Relaxed structures: Si0.6875Ge0.1875Sn0.125/Si0.1875Ge0.8125 on Ge(110)

Each layer is strained to the substrate's lattice, and an alloy is one quasirandom cell.

A superlattice of the two layers (Ge64Si56Sn8), relaxed in r2SCAN:
128
Lattice="7.9903 0 0 0 11.3 0 0 0 31.5986" pbc="T T T"
Si 4.001 11.19 0.85
Si 3.968 5.531 0.881
Si 5.984 9.931 0.93
Ge 7.966 0.033 0.97
Si 1.95 4.247 0.96
Ge 6.03 4.226 0.995
Si 0.016 5.656 0.959
Si 1.994 9.942 0.969
Si 1.89 2.779 2.811
Ge 7.973 7.2 2.818
Sn 4.005 1.343 2.938
Sn 4.018 7.06 2.94
Si 7.963 1.413 2.985
Si 6.075 2.861 3.002
Ge 1.947 8.635 2.983
Ge 6.045 8.674 2.95
Si 0.004 0.044 4.98
Sn 2.072 4.139 4.953
Si 5.932 4.134 4.993
Si 4.125 5.609 5.033
Sn 7.886 5.76 4.967
Si 1.961 9.933 5.028
Si 6.026 9.94 5.025
Si 3.986 11.218 5.084
Si 7.977 1.421 6.911
Si 5.99 2.749 6.916
Ge 4.017 7.085 6.933
Si 1.977 8.499 6.937
Si 4.003 1.372 6.956
Si 1.994 2.68 7.031
Si 7.986 7.205 7.041
Si 6.025 8.517 6.958
Si 1.958 4.226 8.83
Ge 6.027 4.236 8.845
Si 3.967 5.539 8.799
Si 0.024 5.681 8.83
Si 2.007 9.933 8.826
Si 5.979 9.936 8.825
Si 4.008 11.2 8.768
Ge 7.967 0.018 8.862
Si 1.885 2.806 10.721
Ge 7.983 7.174 10.735
Sn 4.002 1.367 10.844
Ge 1.948 8.628 10.848
Ge 6.05 8.648 10.828
Si 7.971 1.421 10.862
Si 6.086 2.874 10.864
Sn 4.014 7.044 10.871
Si 0.006 0.055 12.856
Sn 2.064 4.14 12.877
Si 5.943 4.131 12.866
Sn 7.885 5.766 12.901
Si 1.961 9.937 12.886
Si 6.036 9.941 12.888
Si 4.129 5.591 12.962
Si 3.994 11.211 12.978
Si 4.014 1.376 14.844
Si 7.976 1.413 14.807
Si 5.985 2.759 14.789
Ge 4.029 7.1 14.834
Si 1.99 8.485 14.775
Si 6.022 8.529 14.819
Si 2.008 2.658 14.934
Si 7.985 7.215 14.974
Ge 5.996 4.267 16.701
Ge 2.017 9.884 16.729
Ge -0.001 11.298 16.748
Ge 4.005 0.014 16.794
Ge 2.002 4.238 16.771
Si 3.997 5.646 16.767
Si 0.008 5.659 16.75
Ge 5.984 9.897 16.779
Ge 0.035 1.443 18.739
Ge 6 2.849 18.724
Ge 0.004 7.01 18.735
Ge 3.997 7.016 18.746
Ge 6 8.438 18.737
Ge 1.997 8.452 18.726
Ge 3.967 1.463 18.751
Si 1.997 2.857 18.754
Ge 3.998 0.008 20.722
Ge 1.997 4.211 20.728
Ge 0.003 5.626 20.745
Ge 1.999 9.879 20.728
Ge 5.993 9.874 20.723
Ge 7.989 0.021 20.753
Ge 5.998 4.209 20.763
Ge 3.997 5.637 20.778
Ge 4.024 1.435 22.709
Si 7.963 1.432 22.711
Ge 1.969 2.798 22.721
Si 6.021 2.803 22.715
Ge 0.004 7.036 22.738
Si 3.992 7.03 22.738
Ge 2.027 8.433 22.712
Ge 5.964 8.433 22.716
Ge 5.994 4.257 24.649
Si 3.994 5.641 24.65
Ge 3.994 0.001 24.681
Ge 7.987 0.021 24.657
Ge 1.995 4.257 24.7
Si 7.989 5.629 24.678
Ge 1.995 9.892 24.677
Ge 5.992 9.891 24.685
Ge 3.965 1.441 26.647
Si 1.998 2.833 26.648
Ge 3.998 7.031 26.619
Ge 7.982 7.028 26.625
Ge 0.024 1.435 26.666
Ge 5.986 2.837 26.662
Ge 1.991 8.457 26.663
Ge 5.993 8.459 26.661
Ge 3.988 0.012 28.63
Ge 2.001 4.21 28.609
Ge 7.989 5.619 28.62
Ge 7.986 0.004 28.679
Ge 5.983 4.212 28.691
Ge 3.988 5.656 28.653
Ge 2 9.87 28.674
Ge 5.979 9.869 28.664
Ge 4.011 1.432 30.623
Si 7.965 1.436 30.616
Ge 1.953 2.818 30.621
Si 6.025 2.792 30.641
Ge 0.005 7.029 30.608
Si 3.979 7.015 30.638
Ge 2.013 8.442 30.68
Ge 5.967 8.418 30.661
